Relaxed structures from a DFT study of an interstitial O2 molecule in amorphous In-Zn oxide (In:Zn = 1:1)

They can include metastable forms and reference structures, such as a clean host or a free molecule. Learned potentials proposed many of the starting structures, and made any amorphous part.

A periodic cell (In36O92Zn36, net moment 2 μB), relaxed in r2SCAN:
164
Lattice="12.7836 0 0 0 12.7836 0 0 0 12.7836" pbc="T T T"
O 8.183 5.286 0.202
O 5.341 6.934 0.222
O 2.171 3.727 0.299
Zn 8.651 0.762 0.448
In 10.341 5.595 0.353
Zn 0.982 2.243 0.535
In 7.511 7.27 0.491
O 10.716 1.01 0.591
Zn 6.01 2.467 0.584
O 9.68 7.704 0.554
In 4.174 12.517 0.588
Zn 5.551 9.699 0.819
Zn 1.543 10.303 0.759
O 12.188 6.37 0.873
O 2.522 6.61 1.036
O 7.935 2.621 1.051
O 10.794 10.431 1.14
In 11.624 8.391 1.202
Zn 10.682 2.837 1.324
In 1.051 5.124 1.464
In 8.701 10.459 1.516
In 11.925 12.347 1.532
O 7.193 9.048 1.641
O 12.524 3.399 1.673
O 5.431 4.051 1.654
O 4.185 8.808 1.902
O 2.73 11.417 1.859
O 0.765 0.879 2.003
O 5.532 11.566 2.007
O 8.476 12.494 1.99
O 3.864 1.265 2.106
In 7.738 4.448 2.162
O 9.981 4.457 2.237
Zn 5.003 6.922 2.193
O 0.638 9.224 2.151
O 6.979 6.505 2.583
In 2.3 7.904 2.697
In 3.929 3.251 2.875
In 2.36 0.226 3.24
O 2.012 3.857 3.158
In 5.764 0.462 3.322
O 0.866 6.406 3.32
In 4.226 10.418 3.257
In 0.222 2.453 3.506
O 11.062 8.385 3.488
O 11.549 11.759 3.503
Zn 7.125 8.243 3.552
Zn 12.291 9.976 3.651
O 8.742 10.263 3.739
O 10.893 1.824 3.841
O 3.9 6.753 3.822
In 9.47 12.405 3.751
O 5.412 2.365 4.061
O 8.161 4.02 4.169
In 10.238 3.826 4.328
In 11.864 6.719 4.388
O 2.848 9.233 4.396
O 5.724 9.392 4.434
O 4.074 12.272 4.366
O 7.332 12.673 4.557
O 1.351 1.192 4.781
Zn 9.697 8.927 4.815
Zn 7.109 10.703 4.832
O 12.45 4.1 4.851
In 1.537 5.165 4.9
Zn 8.073 5.852 5.133
Zn 6.683 3.244 5.167
O 10.171 5.85 5.184
Zn 4.415 5.61 5.267
O 8.05 7.853 5.328
Zn 4.372 8.231 5.302
O 6.206 5.157 5.47
O 3.174 4.236 5.643
O 12.745 9.895 5.578
Zn 10.996 1.212 5.729
Zn 1.871 10.233 5.653
O 9.804 12.423 5.776
O 0.364 6.657 6.034
Zn 11.242 11.112 6.22
Zn 4.129 12.668 6.266
O 10.391 2.959 6.396
O 2.369 11.784 6.634
In 7.872 0.107 6.679
O 7.263 2.235 6.714
O 10.198 9.456 6.726
O 7.435 10.765 6.743
In 1.327 0.857 6.91
Zn 12.127 3.776 6.858
O 4.722 7.107 6.886
Zn 0.415 8.38 6.905
O 12.082 0.193 6.99
O 8.3 5.009 7.138
Zn 10.025 5.993 7.173
O 5.785 12.77 7.197
In 8.102 8.895 7.305
O 3.469 1.5 7.359
O 2.285 8.968 7.407
O 0.892 2.874 7.548
In 6.263 5.58 7.511
In 2.908 3.633 7.648
Zn 5.583 1.908 7.701
In 8.845 3.048 7.839
O 5.048 3.916 8.018
O 2.3 5.645 7.996
O 12.735 10.782 8.051
O 9.166 0.925 8.243
O 11.476 5.121 8.161
O 9.187 7.354 8.311
Zn 2.466 10.747 8.275
Zn 6.048 11.146 8.352
In 3.284 7.427 8.466
Zn 11.147 0.7 8.607
Zn 10.626 8.692 8.633
O 12.464 8.048 8.748
In 0.484 6.029 8.924
O 6.741 9.281 8.909
O 11.919 10.754 8.966
O 1.442 0.53 9.149
O 4.161 11.414 9.069
In 3.537 0.762 9.514
O 6.545 5.96 9.508
O 11.46 2.301 9.62
O 5.416 1.675 9.693
Zn 0.716 2.463 9.665
O 8.879 3.982 9.73
Zn 8.51 6.028 9.711
O 2.9 2.96 9.806
O 7.252 11.951 9.803
Zn 8.967 0.092 10.024
O 1.627 10.56 10.022
In 4.948 3.793 10.101
Zn 6.131 7.761 10.065
In 11.027 4.297 10.18
O 4.255 8.247 10.174
O 9.755 9.606 10.154
O 0.398 4.457 10.339
O 1.814 7.113 10.282
O 10.885 12.53 10.5
In 0.719 8.801 10.663
In 7.576 10.122 10.809
Zn 6.492 0.596 10.92
O 10.162 6.134 10.902
In 3.752 10.323 10.861
In 1.05 12.41 11.033
O 3.85 5.259 11.233
Zn 2.143 4.228 11.251
O 7.656 8.038 11.32
Zn 9.876 8.005 11.316
O 8.349 1.342 11.394
Zn 11.254 1.515 11.511
O 3.152 12.43 11.526
O 0.471 1.555 11.602
O 6.184 3.681 11.728
In 10.78 10.775 11.723
In 8.297 3.445 11.754
O 11.83 8.867 11.83
O 5.57 10.412 11.87
In 3.331 7.235 11.969
O 10.454 3.586 12.164
O 2.419 9.207 12.185
O 8.716 11.101 12.274
O 5.743 0.783 12.649
O 0.13 11.435 12.622
Zn 5.121 5.027 12.75

A periodic cell (In36O92Zn36, net moment 2 μB), relaxed in HSE06:
164
Lattice="12.7836 0 0 0 12.7836 0 0 0 12.7836" pbc="T T T"
O 8.179 5.297 0.199
O 5.339 6.948 0.217
O 2.161 3.735 0.312
In 10.336 5.604 0.343
Zn 8.676 0.801 0.474
Zn 0.977 2.246 0.548
In 7.512 7.278 0.483
O 9.687 7.702 0.547
O 10.732 1.027 0.598
Zn 6.037 2.486 0.563
In 4.153 12.535 0.608
Zn 5.554 9.705 0.825
Zn 1.542 10.302 0.764
O 12.178 6.369 0.868
O 7.946 2.646 1.048
O 2.513 6.621 1.03
O 10.804 10.417 1.129
In 11.634 8.385 1.186
Zn 10.709 2.863 1.322
In 1.049 5.135 1.459
In 8.722 10.437 1.49
In 11.909 12.35 1.534
O 5.429 4.061 1.628
O 7.206 9.053 1.623
O 12.543 3.415 1.692
O 4.18 8.815 1.911
O 2.716 11.426 1.875
O 0.742 0.877 2.021
O 5.5 11.586 2.019
O 8.525 12.46 1.971
O 3.82 1.26 2.114
O 0.64 9.206 2.146
In 7.76 4.467 2.154
O 9.986 4.477 2.233
Zn 5.008 6.93 2.193
O 6.983 6.518 2.569
In 2.304 7.897 2.696
In 3.93 3.247 2.81
In 2.337 0.227 3.246
O 2.037 3.851 3.167
O 0.87 6.396 3.305
In 4.208 10.419 3.255
In 5.718 0.453 3.353
In 0.232 2.465 3.516
Zn 7.142 8.262 3.543
O 11.069 8.37 3.493
O 11.516 11.74 3.488
Zn 12.293 9.962 3.649
O 8.718 10.228 3.732
O 10.925 1.874 3.837
O 3.899 6.753 3.825
In 9.435 12.332 3.753
O 5.41 2.375 4.012
O 8.167 4.035 4.156
In 10.242 3.838 4.324
In 11.875 6.709 4.372
O 2.839 9.24 4.39
O 5.712 9.394 4.421
O 4.045 12.268 4.373
O 7.307 12.657 4.543
O 1.335 1.179 4.786
Zn 9.698 8.902 4.815
Zn 7.091 10.691 4.849
O 12.465 4.106 4.858
In 1.537 5.161 4.88
Zn 6.684 3.241 5.137
Zn 8.068 5.848 5.15
O 10.188 5.847 5.173
Zn 4.411 5.61 5.28
O 8.046 7.852 5.336
Zn 4.367 8.229 5.29
O 6.199 5.142 5.487
O 12.746 9.907 5.582
Zn 10.991 1.221 5.701
O 3.144 4.275 5.69
Zn 1.869 10.236 5.662
O 9.783 12.45 5.754
O 0.38 6.665 5.993
Zn 11.226 11.125 6.192
Zn 4.109 12.671 6.277
O 10.392 2.967 6.4
In 7.857 0.115 6.662
O 7.247 2.236 6.705
O 10.197 9.469 6.719
O 7.453 10.774 6.748
O 2.36 11.784 6.657
In 1.313 0.85 6.917
Zn 12.134 3.782 6.863
O 4.71 7.095 6.884
Zn 0.433 8.36 6.896
O 12.066 0.197 6.982
O 8.296 5.005 7.141
Zn 10.037 5.973 7.163
O 5.782 12.766 7.188
In 8.121 8.906 7.306
O 3.457 1.503 7.369
O 2.297 8.956 7.411
In 6.25 5.556 7.515
O 0.891 2.856 7.557
Zn 5.573 1.903 7.711
In 2.888 3.638 7.666
In 8.834 3.047 7.818
O 5.029 3.913 8.051
O 2.283 5.644 8.053
O 12.764 10.794 8.081
O 9.141 0.932 8.235
O 11.495 5.128 8.174
O 9.198 7.352 8.278
Zn 2.514 10.717 8.284
Zn 6.068 11.16 8.369
In 3.285 7.412 8.461
Zn 11.118 0.727 8.592
Zn 10.639 8.66 8.626
O 12.487 8.053 8.751
O 6.771 9.29 8.903
O 11.933 10.813 8.938
In 0.48 6.038 8.977
O 4.174 11.412 9.092
O 1.446 0.516 9.167
In 3.525 0.744 9.502
O 6.568 5.995 9.473
O 11.466 2.297 9.638
O 5.387 1.653 9.703
Zn 0.717 2.452 9.678
O 8.893 3.964 9.713
Zn 8.523 6.017 9.673
O 2.884 2.951 9.815
O 7.251 11.948 9.83
Zn 8.954 0.111 10.033
O 1.631 10.558 10.031
In 4.912 3.751 10.118
Zn 6.135 7.776 10.051
O 9.782 9.587 10.146
In 11.026 4.286 10.181
O 4.244 8.237 10.157
O 1.803 7.113 10.323
O 0.384 4.458 10.361
O 10.86 12.518 10.506
In 0.742 8.808 10.682
In 7.587 10.115 10.806
Zn 6.479 0.591 10.944
O 10.161 6.126 10.888
In 3.765 10.317 10.874
In 1.078 12.402 11.056
O 3.856 5.252 11.231
Zn 2.14 4.234 11.263
O 7.654 8.047 11.325
Zn 9.866 7.997 11.314
O 8.33 1.352 11.411
Zn 11.275 1.476 11.508
O 3.16 12.41 11.545
O 0.487 1.537 11.615
In 8.31 3.453 11.742
O 6.204 3.689 11.694
In 10.782 10.763 11.711
O 11.855 8.881 11.831
O 5.579 10.382 11.862
In 3.332 7.231 11.969
O 10.445 3.611 12.166
O 2.441 9.211 12.188
O 8.735 11.058 12.263
O 0.131 11.449 12.633
O 5.705 0.802 12.662
Zn 5.166 5.047 12.718

A periodic cell (In36O92Zn36, charge -1, net moment 1 μB), relaxed in r2SCAN:
164
Lattice="12.7836 0 0 0 12.7836 0 0 0 12.7836" pbc="T T T"
O 8.178 5.278 0.213
O 5.326 6.944 0.233
O 2.169 3.724 0.296
Zn 8.64 0.736 0.439
In 10.34 5.59 0.359
Zn 0.985 2.237 0.526
In 7.503 7.26 0.504
O 10.708 1.01 0.579
Zn 6 2.477 0.587
O 9.671 7.688 0.558
In 4.208 12.491 0.569
Zn 1.549 10.297 0.739
Zn 5.522 9.641 0.79
O 12.186 6.369 0.87
O 2.515 6.607 1.036
O 7.927 2.617 1.058
O 10.767 10.427 1.105
In 11.62 8.398 1.179
Zn 10.679 2.825 1.329
In 1.047 5.123 1.463
In 8.675 10.481 1.505
In 11.924 12.344 1.498
O 7.183 9.052 1.632
O 12.524 3.393 1.669
O 5.419 4.063 1.655
O 2.747 11.411 1.847
O 4.185 8.798 1.919
O 0.773 0.874 1.99
O 5.556 11.563 2.01
O 8.486 12.511 2.022
O 3.886 1.263 2.09
O 0.633 9.227 2.135
In 7.737 4.442 2.17
O 9.982 4.45 2.237
Zn 4.998 6.909 2.202
O 6.979 6.507 2.59
In 2.293 7.91 2.692
In 3.934 3.241 2.884
O 2.018 3.861 3.148
In 2.382 0.223 3.219
In 5.799 0.455 3.316
O 0.861 6.41 3.321
In 4.241 10.422 3.252
In 0.226 2.44 3.498
O 11.048 8.394 3.474
O 11.56 11.763 3.457
Zn 7.142 8.253 3.551
Zn 12.285 9.985 3.646
O 8.724 10.244 3.731
O 10.899 1.831 3.834
O 3.894 6.745 3.823
In 9.498 12.36 3.779
O 5.446 2.366 4.044
O 8.177 4.036 4.179
In 10.259 3.84 4.329
In 11.88 6.769 4.41
O 2.86 9.235 4.388
O 5.73 9.39 4.435
O 4.099 12.277 4.358
O 7.355 12.667 4.573
O 1.393 1.21 4.758
Zn 9.705 8.945 4.829
Zn 7.107 10.701 4.847
O 12.463 4.077 4.855
In 1.534 5.158 4.895
Zn 6.7 3.246 5.171
Zn 8.091 5.858 5.151
O 10.197 5.862 5.199
Zn 4.42 5.611 5.272
O 8.049 7.85 5.334
Zn 4.374 8.232 5.294
O 6.212 5.156 5.473
O 12.758 9.85 5.539
O 3.179 4.235 5.636
Zn 10.98 1.205 5.719
Zn 1.871 10.217 5.655
O 9.843 12.377 5.806
O 0.39 6.651 6.041
Zn 4.137 12.651 6.269
O 10.381 2.963 6.382
Zn 11.332 11.084 6.413
O 2.365 11.8 6.593
In 7.897 0.094 6.69
O 7.277 2.236 6.714
O 10.178 9.44 6.719
O 7.428 10.757 6.755
In 1.346 0.88 6.892
Zn 12.123 3.753 6.86
O 4.72 7.114 6.881
Zn 0.389 8.399 6.917
O 12.111 0.286 6.982
O 8.31 5.031 7.153
Zn 10.048 6.023 7.191
O 5.8 12.774 7.187
In 8.102 8.888 7.322
O 3.484 1.507 7.352
O 2.261 8.986 7.413
In 6.265 5.592 7.51
O 0.912 2.897 7.551
In 2.926 3.638 7.647
Zn 5.595 1.906 7.697
In 8.857 3.053 7.838
O 5.063 3.92 8.015
O 2.331 5.644 8.018
O 12.633 10.766 8.041
O 9.18 0.928 8.242
O 11.472 5.092 8.163
O 9.207 7.373 8.337
Zn 2.299 10.811 8.264
Zn 6.022 11.145 8.352
In 3.272 7.458 8.459
Zn 11.176 0.667 8.621
O 12.428 7.955 8.711
Zn 10.63 8.794 8.65
In 0.497 6.004 8.915
O 6.726 9.281 8.915
O 4.132 11.425 9.033
O 1.454 0.539 9.142
O 11.922 10.452 9.122
In 3.55 0.754 9.512
O 6.546 5.959 9.51
O 11.459 2.304 9.615
O 5.426 1.688 9.69
Zn 0.715 2.458 9.655
O 8.873 3.976 9.732
Zn 8.516 6.02 9.689
O 2.915 2.963 9.807
O 7.24 11.958 9.796
Zn 8.959 0.098 10.017
In 4.952 3.807 10.098
Zn 6.124 7.758 10.074
O 1.679 10.574 10.067
In 11.027 4.294 10.184
O 4.254 8.246 10.169
O 9.661 9.592 10.212
O 0.402 4.452 10.346
O 1.786 7.166 10.266
In 0.636 8.855 10.547
O 10.874 12.536 10.486
In 7.555 10.137 10.826
In 3.742 10.327 10.828
Zn 6.495 0.608 10.915
O 10.146 6.121 10.912
In 1.046 12.406 11.019
Zn 2.148 4.216 11.248
O 3.837 5.275 11.228
Zn 9.849 7.989 11.321
O 8.349 1.354 11.389
O 7.607 8.054 11.353
Zn 11.246 1.513 11.501
O 3.157 12.463 11.523
O 0.465 1.551 11.596
O 6.173 3.695 11.736
In 10.761 10.774 11.684
In 8.292 3.448 11.761
O 11.811 8.861 11.812
O 5.54 10.45 11.885
In 3.282 7.253 11.952
O 10.451 3.586 12.168
O 2.446 9.218 12.193
O 8.688 11.174 12.28
O 0.13 11.431 12.611
O 5.773 0.784 12.656
Zn 5.095 5.041 12.751

A periodic cell (In36O92Zn36, charge -1, net moment 1 μB), relaxed in HSE06:
164
Lattice="12.7836 0 0 0 12.7836 0 0 0 12.7836" pbc="T T T"
O 8.191 5.283 0.213
O 5.346 7.034 0.244
O 2.175 3.721 0.326
In 10.36 5.588 0.346
Zn 8.659 0.792 0.466
Zn 6.007 2.526 0.55
In 7.562 7.26 0.514
O 9.697 7.67 0.548
O 10.726 1.025 0.579
Zn 0.997 2.223 0.555
Zn 5.419 9.274 0.611
In 4.257 12.466 0.594
Zn 1.565 10.298 0.745
O 12.186 6.377 0.872
O 7.919 2.647 1.049
O 2.503 6.608 1.026
O 10.732 10.416 1.086
In 11.624 8.409 1.166
Zn 10.719 2.842 1.328
In 1.045 5.13 1.465
In 8.621 10.497 1.46
In 11.896 12.336 1.502
O 5.407 4.123 1.61
O 7.16 9.053 1.585
O 12.552 3.401 1.689
O 2.775 11.408 1.853
O 0.749 0.855 2.014
O 4.179 8.754 1.974
O 8.559 12.499 2.01
O 3.832 1.268 2.075
O 0.635 9.213 2.128
O 5.582 11.656 2.072
In 7.775 4.454 2.165
O 9.997 4.46 2.234
Zn 5.028 6.859 2.251
O 7.008 6.514 2.587
In 2.301 7.903 2.694
In 3.92 3.245 2.767
In 2.376 0.216 3.214
O 2.038 3.864 3.162
In 4.287 10.428 3.208
O 0.865 6.405 3.307
In 5.75 0.483 3.382
O 11.527 11.735 3.442
In 0.243 2.442 3.513
Zn 7.178 8.304 3.523
O 11.057 8.386 3.485
Zn 12.299 9.97 3.649
O 8.675 10.202 3.713
O 10.936 1.878 3.831
O 3.881 6.716 3.842
In 9.469 12.274 3.789
O 5.436 2.419 3.977
O 8.187 4.051 4.169
In 10.268 3.847 4.329
In 11.887 6.758 4.39
O 2.878 9.258 4.367
O 5.734 9.392 4.422
O 4.07 12.274 4.373
O 7.344 12.67 4.577
O 1.387 1.19 4.76
Zn 9.703 8.933 4.828
O 12.479 4.078 4.864
In 1.533 5.159 4.874
Zn 7.081 10.71 4.868
Zn 6.696 3.255 5.144
Zn 8.087 5.862 5.159
O 10.214 5.857 5.187
Zn 4.407 5.598 5.312
O 8.05 7.853 5.341
Zn 4.378 8.229 5.26
O 6.207 5.153 5.491
O 12.775 9.867 5.546
Zn 10.973 1.209 5.692
O 3.132 4.271 5.703
Zn 1.896 10.217 5.659
O 9.83 12.391 5.793
O 0.399 6.658 6.001
Zn 4.113 12.651 6.286
O 10.38 2.968 6.385
Zn 11.347 11.098 6.408
O 2.348 11.805 6.619
In 7.886 0.105 6.681
O 7.256 2.246 6.706
O 10.173 9.463 6.711
O 7.439 10.768 6.765
In 1.336 0.879 6.896
Zn 12.13 3.754 6.863
O 4.708 7.11 6.872
Zn 0.402 8.38 6.899
O 12.1 0.301 6.978
O 8.31 5.03 7.158
Zn 10.062 6.007 7.182
O 5.795 12.776 7.18
In 8.105 8.896 7.314
O 3.471 1.514 7.372
O 2.252 8.989 7.432
In 6.258 5.575 7.516
O 0.908 2.877 7.574
Zn 5.578 1.907 7.702
In 2.901 3.646 7.68
In 8.844 3.053 7.816
O 5.039 3.931 8.046
O 2.317 5.653 8.091
O 12.626 10.801 8.076
O 9.155 0.935 8.236
O 11.491 5.091 8.176
O 9.213 7.376 8.302
Zn 2.291 10.815 8.288
In 3.273 7.46 8.438
Zn 6.031 11.156 8.361
Zn 11.151 0.681 8.615
Zn 10.622 8.791 8.628
O 12.427 7.947 8.699
O 6.742 9.284 8.909
In 0.488 6.007 8.968
O 4.128 11.418 9.043
O 11.946 10.439 9.126
O 1.469 0.516 9.173
In 3.548 0.735 9.512
O 6.571 5.99 9.479
O 11.47 2.291 9.64
Zn 8.533 6.01 9.648
O 5.4 1.681 9.693
Zn 0.719 2.438 9.674
O 8.892 3.959 9.715
O 2.904 2.961 9.827
O 7.226 11.955 9.818
Zn 8.94 0.11 10.027
In 4.919 3.778 10.112
Zn 6.122 7.767 10.066
O 4.232 8.221 10.148
O 1.681 10.563 10.101
In 11.029 4.276 10.184
O 9.665 9.578 10.206
O 1.732 7.187 10.313
O 0.394 4.448 10.373
In 0.591 8.874 10.502
O 10.846 12.52 10.485
In 7.555 10.127 10.82
In 3.753 10.318 10.829
Zn 6.49 0.616 10.925
O 10.152 6.11 10.894
In 1.097 12.4 11.068
O 3.838 5.284 11.235
Zn 2.148 4.202 11.276
Zn 9.847 7.977 11.31
O 8.336 1.372 11.401
O 7.603 8.058 11.365
Zn 11.274 1.469 11.498
O 3.192 12.44 11.545
O 0.489 1.533 11.617
In 8.307 3.46 11.746
O 6.197 3.742 11.697
In 10.737 10.768 11.679
O 11.816 8.883 11.808
In 3.209 7.242 11.928
O 5.54 10.387 11.891
O 10.447 3.608 12.171
O 2.537 9.235 12.235
O 8.68 11.165 12.251
O 5.734 0.833 12.643
O 0.136 11.439 12.635
Zn 5.154 5.122 12.703

A periodic cell (In36O92Zn36, charge -2), relaxed in r2SCAN:
164
Lattice="12.7836 0 0 0 12.7836 0 0 0 12.7836" pbc="T T T"
Zn 4.905 5.034 0.215
Zn 8.789 0.379 0.306
O 2.073 3.783 0.252
In 4.407 12.012 0.264
O 8.107 5.047 0.388
Zn 0.968 2.254 0.522
In 10.326 5.397 0.465
Zn 5.455 8.955 0.504
O 10.732 0.928 0.631
O 5.466 6.904 0.573
O 9.697 7.497 0.594
Zn 5.416 2.281 0.671
In 7.619 7.129 0.69
Zn 1.596 10.337 0.7
O 2.468 6.641 1.011
O 12.1 6.26 1.101
O 10.715 10.33 1.078
In 11.631 8.339 1.177
Zn 10.733 2.649 1.469
In 1.073 5.125 1.546
In 8.612 10.415 1.515
In 11.968 12.28 1.546
O 2.838 11.578 1.616
O 12.516 3.397 1.707
O 4.008 8.997 1.733
O 7.124 8.996 1.662
O 7.009 2.21 1.808
O 5.729 11.804 1.925
O 0.793 0.897 1.984
O 8.601 12.449 2.027
O 4.07 1.715 2.122
O 0.604 9.267 2.069
O 5.219 4.554 2.152
In 7.529 4.191 2.301
O 9.829 4.177 2.251
Zn 5.182 6.543 2.567
In 2.35 8.017 2.627
O 7.228 6.495 2.896
In 2.601 0.433 2.979
In 4.391 10.577 3.036
In 6.049 0.759 3.14
O 1.996 3.949 3.228
O 0.953 6.524 3.361
In 0.298 2.496 3.543
In 3.976 3.394 3.471
O 11.074 8.371 3.544
O 11.558 11.689 3.476
Zn 7.126 8.44 3.626
Zn 12.319 9.92 3.671
O 8.629 10.187 3.763
In 9.495 12.25 3.823
O 11.005 1.848 3.852
O 3.922 6.982 3.999
O 2.748 9.609 4.049
O 4.192 12.418 4.158
O 8.132 3.978 4.286
In 10.206 3.793 4.371
In 11.867 6.646 4.358
O 5.628 9.508 4.465
O 5.338 2.262 4.551
O 7.406 12.708 4.56
O 1.579 1.285 4.689
O 12.441 4.223 4.83
Zn 7.977 6.004 4.832
Zn 9.716 8.951 4.867
Zn 6.994 10.81 4.918
In 1.592 5.275 4.955
O 10.092 5.862 5.129
Zn 4.044 8.594 5.309
Zn 1.817 10.576 5.334
Zn 6.679 3.334 5.373
O 8.043 7.931 5.413
O 3.343 4.388 5.572
O 6.264 5.264 5.586
Zn 4.486 5.981 5.591
O 0.023 9.97 5.617
Zn 11.062 1.176 5.72
O 9.868 12.407 5.827
Zn 4.277 0.202 5.986
O 0.34 6.664 6.049
O 10.434 2.926 6.382
Zn 11.402 11.134 6.499
O 2.522 11.899 6.472
In 7.932 0.154 6.675
O 2.696 8.827 6.735
O 10.192 9.547 6.708
In 1.422 0.908 6.841
O 7.37 2.281 6.838
Zn 12.137 3.795 6.836
Zn 0.63 8.448 6.776
O 7.434 10.781 6.819
O 12.207 0.212 6.939
O 5.832 0.063 7.116
Zn 10.015 6.079 7.102
O 4.892 7.091 7.206
O 3.514 1.58 7.327
O 0.969 2.948 7.444
In 8.131 8.898 7.376
O 8.404 5.004 7.494
In 2.984 3.704 7.634
Zn 5.627 1.96 7.704
In 6.367 5.583 7.666
Zn 2.837 10.635 7.838
In 9.004 2.978 7.922
O 2.311 5.726 7.909
O 5.074 3.968 8.108
O 11.416 5.098 8.145
O 9.235 0.839 8.28
O 9.33 7.437 8.345
Zn 6.111 11.209 8.314
In 3.255 7.556 8.503
O 12.542 8.069 8.556
Zn 10.763 8.99 8.595
Zn 11.228 0.367 8.699
O 11.764 10.928 8.731
In 0.444 6.02 8.801
O 6.774 9.225 9.015
O 4.274 11.429 8.968
O 1.464 0.551 9.095
O 2.282 9.482 9.224
In 3.554 0.722 9.515
O 11.466 2.228 9.499
Zn 8.642 5.89 9.545
O 5.423 1.731 9.641
Zn 0.702 2.452 9.554
O 6.667 5.815 9.723
O 2.905 2.997 9.795
O 8.896 3.798 9.845
O 7.219 11.953 9.87
O 12.524 10.802 10.006
Zn 8.882 0.183 10.077
In 4.942 3.796 10.217
In 11.037 4.204 10.206
O 0.373 4.412 10.233
Zn 6.229 7.631 10.187
O 1.664 6.978 10.313
O 4.343 8.026 10.347
O 9.717 9.528 10.264
In 0.649 8.828 10.454
In 3.741 10.147 10.629
O 10.693 12.634 10.682
In 7.636 10.098 10.827
Zn 6.396 0.606 10.899
O 10.111 5.991 10.97
In 0.912 12.435 10.956
Zn 2.082 4.232 11.203
Zn 9.938 7.883 11.33
O 2.972 12.127 11.269
O 3.838 5.245 11.364
Zn 11.238 1.565 11.532
O 8.143 1.361 11.582
O 0.443 1.585 11.575
O 7.539 8.116 11.581
In 10.862 10.721 11.664
In 8.147 3.446 11.762
O 11.831 8.695 11.824
In 3.074 7.196 11.902
O 6.01 3.62 12.023
O 2.237 9.254 11.992
O 5.375 10.376 11.965
O 5.085 0.904 12.206
O 10.38 3.442 12.209
O 8.664 11.2 12.307
O 0.116 11.439 12.63

A periodic cell (In36O92Zn36, charge -2), relaxed in HSE06:
164
Lattice="12.7836 0 0 0 12.7836 0 0 0 12.7836" pbc="T T T"
O 2.039 3.81 0.249
Zn 4.96 5.044 0.183
Zn 8.802 0.362 0.299
In 4.362 12.034 0.271
O 8.1 5.039 0.384
Zn 5.529 8.954 0.429
Zn 0.965 2.266 0.526
In 10.312 5.375 0.471
O 9.692 7.473 0.527
O 10.731 0.936 0.641
O 5.487 6.867 0.616
Zn 5.441 2.273 0.698
In 7.623 7.128 0.701
Zn 1.57 10.341 0.685
O 2.445 6.66 0.988
O 12.068 6.253 1.114
O 10.715 10.284 1.078
In 11.635 8.324 1.192
Zn 10.749 2.649 1.5
In 1.066 5.141 1.543
In 8.635 10.395 1.506
O 2.812 11.581 1.615
In 11.97 12.311 1.556
O 12.525 3.412 1.725
O 4.06 8.988 1.705
O 7.166 8.986 1.697
O 7.005 2.205 1.853
O 5.694 11.844 1.929
O 0.794 0.907 1.995
O 8.625 12.413 2.019
O 4.048 1.708 2.14
O 0.609 9.254 2.059
O 5.234 4.522 2.15
In 7.534 4.186 2.306
O 9.819 4.178 2.251
Zn 5.195 6.517 2.571
In 2.38 8.027 2.588
O 7.241 6.476 2.912
In 2.594 0.426 2.986
In 4.404 10.569 3.002
In 6.018 0.759 3.161
O 2.02 3.957 3.23
O 0.971 6.528 3.333
In 0.32 2.518 3.548
In 3.984 3.387 3.451
O 11.088 8.354 3.542
O 11.536 11.684 3.453
Zn 7.137 8.442 3.634
Zn 12.322 9.919 3.653
O 11.037 1.899 3.845
O 8.636 10.184 3.778
In 9.466 12.212 3.823
O 3.934 6.964 4.007
O 2.759 9.607 4.011
O 4.165 12.396 4.162
O 8.143 3.978 4.287
In 11.895 6.641 4.343
In 10.213 3.81 4.367
O 5.63 9.517 4.45
O 5.325 2.273 4.551
O 7.387 12.708 4.556
O 1.564 1.279 4.686
O 12.465 4.244 4.824
Zn 7.969 5.997 4.842
In 1.613 5.291 4.923
Zn 9.727 8.942 4.864
Zn 6.989 10.808 4.93
O 10.121 5.865 5.108
Zn 4.042 8.594 5.261
Zn 1.843 10.571 5.316
Zn 6.687 3.325 5.369
O 8.055 7.931 5.42
O 3.324 4.409 5.608
O 6.278 5.246 5.639
Zn 4.506 5.97 5.61
O 0.043 9.977 5.596
Zn 11.052 1.194 5.7
O 9.849 12.444 5.801
Zn 4.259 0.184 5.995
O 0.375 6.68 6.006
O 10.437 2.944 6.377
Zn 11.414 11.154 6.464
O 2.502 11.899 6.481
In 7.92 0.163 6.663
O 2.721 8.834 6.713
O 10.205 9.582 6.694
In 1.407 0.909 6.833
Zn 12.152 3.814 6.823
Zn 0.647 8.447 6.762
O 7.451 10.791 6.823
O 12.194 0.216 6.925
O 7.348 2.282 6.859
O 5.83 0.053 7.114
Zn 10.039 6.074 7.082
O 4.898 7.058 7.235
O 3.5 1.579 7.334
O 0.974 2.943 7.434
In 8.154 8.909 7.359
O 8.42 5.011 7.503
In 2.972 3.713 7.647
Zn 5.608 1.942 7.727
In 6.363 5.554 7.713
Zn 2.858 10.605 7.82
In 8.997 2.985 7.901
O 2.301 5.736 7.97
O 11.438 5.105 8.142
O 5.059 3.961 8.187
O 9.221 0.849 8.268
O 9.38 7.469 8.299
Zn 6.132 11.213 8.336
In 3.268 7.552 8.484
O 12.565 8.065 8.553
Zn 10.787 8.999 8.57
Zn 11.217 0.375 8.692
In 0.439 6.024 8.841
O 11.776 10.917 8.767
O 6.836 9.241 9.011
O 4.269 11.399 8.958
O 1.431 0.539 9.081
O 2.287 9.444 9.205
In 3.511 0.663 9.476
O 11.469 2.215 9.51
Zn 8.697 5.913 9.497
Zn 0.703 2.449 9.553
O 5.356 1.663 9.654
O 6.762 5.928 9.704
O 2.848 2.987 9.795
O 8.906 3.777 9.83
O 7.227 11.948 9.899
O 12.521 10.797 10.01
Zn 8.872 0.221 10.077
In 11.033 4.178 10.196
O 0.346 4.405 10.235
Zn 6.201 7.683 10.179
In 4.845 3.683 10.266
O 4.3 8.022 10.336
O 9.745 9.467 10.317
O 1.597 6.954 10.387
In 0.669 8.832 10.444
In 3.709 10.152 10.632
O 10.68 12.623 10.683
In 7.702 10.099 10.814
Zn 6.37 0.585 10.933
O 10.137 5.971 10.933
In 0.885 12.443 10.955
Zn 2.049 4.27 11.206
O 2.93 12.142 11.233
Zn 10.157 7.837 11.321
O 3.837 5.233 11.359
Zn 11.236 1.555 11.537
O 8.123 1.37 11.593
O 0.434 1.576 11.587
In 8.148 3.455 11.737
O 7.211 8.302 11.746
In 10.871 10.722 11.684
In 3.055 7.191 11.889
O 11.895 8.709 11.852
O 6.017 3.605 11.997
O 2.221 9.264 11.977
O 5.272 10.452 11.979
O 5.057 0.919 12.233
O 10.367 3.452 12.205
O 8.699 11.196 12.307
O 0.085 11.465 12.639
